Relaxed crystal structures

Ca3SiBr2 (C2/m), relaxed in r2SCAN:
{"group": "C2/m", "cell": {"a": 7.58, "b": 13.108, "c": 7.537, "beta": 109.46}, "sites": [["Si", "4g", 0, 0.1675, 0], ["Br", "2b", 0, 0.5, 0], ["Br", "2c", 0, 0, 0.5], ["Br", "4h", 0, 0.6536, 0.5], ["Ca", "4i", 0.2103, 0, 0.2131], ["Ca", "8j", 0.2531, 0.3189, 0.2154]]}

Si2BP (P-4m2), relaxed in r2SCAN:
{"group": "P-4m2", "cell": {"a": 3.49, "c": 5.008}, "sites": [["B", "1a", 0, 0, 0], ["P", "1c", 0.5, 0.5, 0.5], ["Si", "2g", 0, 0.5, 0.2078]]}
